Relaxed surfaces of MgTa3N4 (P63/mmc)

Miller indices refer to the conventional cell with roughly a = 3.0 Å, c = 22.0 Å. A slab's termination, or an adsorbate's site, needn't be the most stable one. Unless it was free, the lattice is the bulk crystal's, which may come from another functional.

A (10-10) slab (8 Mg, 32 N and 24 Ta atoms), relaxed in r2SCAN:
64
Lattice="2.9716 0 0 0 21.9769 0 0 0 26.0517" pbc="T T F"
Ta 1.486 13.631 7.636
Ta 1.486 16.483 7.562
Ta 1.486 19.334 7.636
N 0 12.35 8.127
N 0 20.615 8.127
N 0 15.097 8.41
N 0 17.868 8.41
Mg 1.486 0.041 9.126
Mg 1.486 10.948 9.126
N 0 1.318 9.913
N 0 9.67 9.913
Ta 0 13.632 10.099
Ta 0 16.483 10.093
Ta 0 19.334 10.099
N 0 4.058 10.258
N 0 6.93 10.258
Ta 1.486 2.598 10.715
Ta 1.486 8.39 10.715
Ta 1.486 5.494 10.88
N 1.486 12.334 10.89
N 1.486 15.064 10.943
N 1.486 17.902 10.943
N 1.486 20.631 10.89
Mg 0 0.013 11.712
Mg 0 10.975 11.712
N 1.486 1.366 12.496
N 1.486 9.622 12.496
N 1.486 4.083 12.596
N 1.486 6.905 12.596
Ta 1.486 13.613 12.632
Ta 1.486 16.483 12.629
Ta 1.486 19.352 12.632
Ta 0 2.625 13.419
Ta 0 5.494 13.423
Ta 0 8.364 13.419
N 0 15.072 13.456
N 0 17.893 13.456
N 0 12.355 13.556
N 0 20.611 13.556
Mg 1.486 11.001 14.34
Mg 1.486 21.964 14.34
N 0 4.075 15.109
N 0 6.913 15.109
N 0 1.346 15.161
N 0 9.643 15.161
Ta 0 16.483 15.172
Ta 0 13.586 15.337
Ta 0 19.379 15.337
N 1.486 15.047 15.794
N 1.486 17.919 15.794
Ta 1.486 2.643 15.953
Ta 1.486 5.494 15.958
Ta 1.486 8.345 15.953
N 1.486 12.307 16.138
N 1.486 20.659 16.138
Mg 0 11.029 16.925
Mg 0 21.936 16.925
N 1.486 4.108 17.641
N 1.486 6.88 17.641
N 1.486 1.362 17.925
N 1.486 9.627 17.925
Ta 0 2.643 18.416
Ta 0 8.346 18.416
Ta 0 5.494 18.489

A (0001) slab (4 Mg, 16 N and 12 Ta atoms), relaxed in r2SCAN:
32
Lattice="2.9716 0 0 0 5.1469 0 0 0 36.8769" pbc="T T F"
Mg 0 0.015 7.645
N 1.486 0.865 8.772
N 0 3.526 8.882
Ta 0 1.761 10.017
Ta 1.486 4.265 10.074
N 1.486 0.864 11.524
N 0 3.418 11.561
Ta 0 1.714 12.937
Ta 1.486 4.29 12.949
N 1.486 0.862 14.352
N 0 3.431 14.355
Ta 0 1.716 15.821
Ta 1.486 4.29 15.824
N 1.486 0.859 17.101
N 0 3.432 17.101
Mg 0 0.001 18.439
Mg 1.486 2.573 18.438
N 0 1.715 19.776
N 1.486 4.289 19.776
Ta 1.486 0.857 21.056
Ta 0 3.43 21.053
N 0 1.712 22.525
N 1.486 4.29 22.522
Ta 1.486 0.859 23.94
Ta 0 3.43 23.927
N 1.486 4.302 25.315
N 0 1.71 25.353
Ta 0 3.456 26.803
Ta 1.486 0.812 26.86
N 1.486 4.195 27.995
N 0 1.709 28.105
Mg 1.486 2.558 29.232

A (10-11) slab (10 Mg, 40 N and 30 Ta atoms), relaxed in r2SCAN with the first 42 atoms held:
80
Lattice="2.9716 0 0 1.4858 22.127 0 0 0 30.1451" pbc="T T F"
Ta 2.972 1.798 11.801
N 1.486 8.887 11.767
Ta 2.972 4.659 12.136
Ta 1.486 12.811 12.227
Mg 2.972 21.229 12.349
Ta 2.972 7.52 12.471
Ta 1.486 15.672 12.562
N 2.972 11.444 12.931
Ta 1.486 18.534 12.897
N 2.972 14.171 13.25
N 2.972 0.331 13.357
Mg 1.486 10.016 13.627
N 2.972 16.974 13.578
N 2.972 3.058 13.676
N 2.972 19.701 13.897
N 2.972 5.861 14.004
N 2.972 8.588 14.323
Ta 1.486 1.498 14.357
Ta 1.486 4.359 14.692
Ta 2.972 12.512 14.783
Mg 1.486 20.93 14.905
Ta 1.486 7.221 15.027
Ta 2.972 15.373 15.118
N 1.486 11.145 15.487
Ta 2.972 18.234 15.453
N 1.486 13.872 15.806
N 1.486 0.031 15.913
N 1.486 16.675 16.134
N 1.486 2.759 16.232
Mg 2.972 9.717 16.183
N 1.486 19.402 16.453
N 1.486 5.561 16.56
Ta 2.972 1.199 16.913
N 1.486 8.289 16.879
Ta 2.972 4.06 17.248
Ta 1.486 12.213 17.339
Mg 2.972 20.631 17.461
Ta 2.972 6.921 17.583
Ta 1.486 15.074 17.674
N 2.972 10.845 18.043
Ta 1.486 17.935 18.009
N 2.972 13.573 18.362
Ta 1.486 16.071 7.682
Ta 1.486 19.03 7.939
N 2.972 14.75 8.293
N 2.972 17.49 8.498
N 2.972 20.263 8.602
Ta 2.972 13.092 9.732
Mg 1.486 21.6 9.816
Ta 2.972 15.955 10.084
N 1.486 11.776 10.157
Ta 2.972 18.792 10.377
N 1.486 14.446 10.732
N 1.486 0.621 10.809
Mg 2.972 10.22 11.088
N 1.486 17.272 11.063
N 1.486 19.991 11.3
N 1.486 3.303 11.413
N 1.486 6.143 11.746
N 2.972 16.399 18.394
N 1.486 21.865 18.51
Mg 1.486 9.373 18.72
N 2.972 2.468 18.763
N 2.972 19.101 19.006
N 2.972 5.287 19.098
Ta 1.486 0.937 19.434
N 2.972 8.028 19.486
Ta 1.486 3.781 19.77
Ta 2.972 11.846 19.752
Mg 1.486 20.238 19.982
Ta 1.486 6.626 20.11
N 1.486 10.694 20.682
N 2.972 21.544 21.231
N 1.486 2.201 21.289
Mg 2.972 9.221 21.341
N 1.486 4.97 21.617
Ta 2.972 0.621 21.866
N 1.486 7.711 22.187
Ta 2.972 3.484 22.268
Ta 2.972 6.364 22.546

A (10-12) slab (10 Mg, 40 N and 30 Ta atoms), relaxed in r2SCAN:
80
Lattice="2.9716 0 0 0 22.5715 0 0 0 30.7692" pbc="T T F"
Ta 1.486 15.566 7.736
N 0 14.197 8.188
Ta 1.486 18.438 8.274
N 0 16.877 8.711
N 0 19.615 9.057
Ta 0 12.414 9.416
N 1.486 11.022 9.666
Ta 0 15.193 10.121
Mg 0 9.449 10.315
Mg 1.486 20.77 10.295
N 1.486 13.633 10.587
Ta 0 17.977 10.696
N 1.486 7.892 10.782
N 1.486 16.396 11.234
N 0 21.898 11.35
Ta 0 6.672 11.59
N 1.486 19.09 11.728
Ta 1.486 11.845 11.857
N 0 1.933 12.315
N 0 10.39 12.311
Ta 1.486 0.375 12.408
Ta 1.486 14.637 12.573
N 0 4.825 12.751
Mg 0 20.215 12.826
Mg 1.486 8.99 12.916
N 0 13.062 13.045
Ta 1.486 3.174 13.207
Ta 1.486 17.457 13.189
N 0 7.479 13.364
N 0 15.842 13.702
N 1.486 21.422 13.861
Ta 1.486 5.955 13.959
Ta 0 11.272 14.345
N 0 18.535 14.316
N 1.486 1.452 14.619
N 1.486 9.821 14.875
Ta 0 14.071 15.037
Ta 0 22.401 15.101
N 1.486 4.183 15.223
Mg 0 8.352 15.385
Mg 1.486 19.637 15.385
N 1.486 12.52 15.546
Ta 0 2.632 15.733
Ta 0 16.874 15.668
N 1.486 6.882 15.894
N 1.486 15.251 16.15
Ta 0 5.432 16.424
N 0 20.74 16.453
Ta 1.486 10.748 16.81
N 1.486 17.853 16.908
N 0 0.861 17.067
N 0 9.224 17.405
Ta 1.486 13.529 17.562
Ta 1.486 21.818 17.58
N 0 3.641 17.724
Mg 1.486 7.714 17.853
Mg 0 19.06 17.943
N 0 11.879 18.018
Ta 1.486 2.066 18.196
Ta 1.486 16.328 18.361
N 0 6.313 18.458
N 0 14.77 18.454
Ta 1.486 4.858 18.912
N 1.486 20.185 19.041
Ta 0 10.031 19.179
N 0 17.377 19.419
N 1.486 0.307 19.536
N 1.486 8.811 19.987
Ta 0 21.298 20.074
N 1.486 3.07 20.182
Mg 0 7.254 20.455
Mg 1.486 18.504 20.474
Ta 0 1.511 20.648
N 1.486 5.682 21.103
Ta 0 4.289 21.354
N 0 19.66 21.712
N 0 22.398 22.059
Ta 1.486 20.837 22.496
N 0 2.506 22.581
Ta 1.486 1.137 23.033

A (20-21) slab (16 Mg, 64 N and 48 Ta atoms), relaxed in r2SCAN with the first 57 atoms held:
128
Lattice="2.9716 0 0 1.4858 44.029 0 0 0 27.0116" pbc="T T F"
N 1.486 20.353 11.287
Ta 2.972 35.317 11.304
Ta 1.486 24.298 11.518
Ta 2.972 38.193 11.472
Mg 2.972 10.669 11.579
Ta 2.972 41.069 11.64
Ta 1.486 27.173 11.686
N 1.486 0.984 11.871
Ta 1.486 30.049 11.854
N 1.486 3.725 12.032
N 1.486 33.993 12.085
N 1.486 6.542 12.197
Mg 2.972 21.638 12.221
N 1.486 36.735 12.246
N 1.486 9.284 12.357
N 1.486 39.552 12.411
Ta 1.486 13.228 12.588
N 1.486 42.293 12.571
Ta 2.972 2.208 12.802
Ta 1.486 16.104 12.757
Ta 1.486 18.979 12.925
Mg 2.972 32.608 12.864
Ta 2.972 5.084 12.971
Ta 2.972 7.959 13.139
N 1.486 22.923 13.156
N 1.486 25.665 13.316
N 2.972 11.904 13.37
N 2.972 14.645 13.53
N 1.486 28.482 13.481
Mg 2.972 43.578 13.506
N 1.486 31.223 13.642
N 2.972 17.462 13.695
N 2.972 20.203 13.856
Ta 1.486 35.167 13.873
Ta 1.486 38.043 14.041
Mg 1.486 10.518 14.148
Ta 2.972 24.147 14.087
Ta 1.486 40.919 14.209
Ta 2.972 27.023 14.255
N 2.972 0.834 14.44
Ta 2.972 29.899 14.424
N 2.972 3.575 14.601
N 2.972 33.843 14.654
N 2.972 6.392 14.766
Mg 1.486 21.488 14.79
N 2.972 36.584 14.815
N 2.972 9.133 14.926
N 2.972 39.401 14.98
N 2.972 42.142 15.14
Ta 2.972 13.077 15.157
Ta 2.972 15.953 15.326
Ta 1.486 2.058 15.371
Mg 1.486 32.458 15.433
Ta 1.486 4.933 15.54
Ta 2.972 18.829 15.494
Ta 1.486 7.809 15.708
N 2.972 22.773 15.725
Ta 1.486 13.549 7.607
Ta 1.486 16.421 7.707
N 2.972 12.246 8.023
Ta 1.486 19.29 7.961
Mg 1.486 0.013 8.43
N 2.972 14.982 8.456
N 2.972 20.527 8.528
N 2.972 17.754 8.625
Ta 1.486 35.421 8.865
Mg 1.486 10.779 8.99
Ta 1.486 38.31 8.961
Ta 1.486 41.163 9.11
N 2.972 1.134 9.268
N 2.972 34.122 9.314
N 2.972 3.864 9.716
N 2.972 9.47 9.732
Mg 1.486 21.894 9.684
N 2.972 36.875 9.7
N 2.972 6.726 9.887
N 2.972 39.687 9.854
N 2.972 42.416 9.902
Ta 2.972 13.413 10.062
Ta 1.486 2.397 10.163
Ta 2.972 16.262 10.229
Mg 1.486 32.644 10.306
Ta 1.486 5.253 10.414
Ta 2.972 19.112 10.407
Ta 1.486 8.145 10.459
N 2.972 23.068 10.596
N 1.486 12.07 10.767
Mg 1.486 43.76 10.945
N 1.486 14.794 10.991
N 2.972 25.777 11.039
N 2.972 31.375 11.083
N 1.486 17.623 11.16
N 2.972 28.634 11.205
N 1.486 14.493 15.807
N 1.486 11.751 15.93
N 2.972 25.503 15.851
N 1.486 17.35 15.972
N 2.972 28.33 16.021
N 2.972 31.052 16.244
Mg 1.486 43.391 16.234
N 1.486 20.058 16.416
Ta 1.486 24.013 16.604
Ta 2.972 34.964 16.558
Ta 2.972 37.85 16.607
Mg 2.972 10.483 16.706
Ta 1.486 26.862 16.782
Ta 1.486 29.709 16.95
Ta 2.972 40.77 16.967
N 1.486 3.466 17.144
N 1.486 36.373 17.115
N 1.486 0.742 17.217
N 1.486 6.248 17.305
Mg 2.972 21.231 17.328
N 1.486 33.637 17.282
N 1.486 39.179 17.343
N 1.486 41.828 17.609
N 1.486 9 17.702
Ta 2.972 1.956 17.822
Mg 2.972 32.335 18.026
Ta 2.972 4.817 18.056
Ta 2.972 7.701 18.144
N 1.486 25.369 18.386
N 1.486 22.596 18.483
N 1.486 28.14 18.555
N 1.486 30.873 18.992
Ta 2.972 23.833 19.05
Ta 2.972 26.701 19.304
Ta 2.972 29.57 19.405
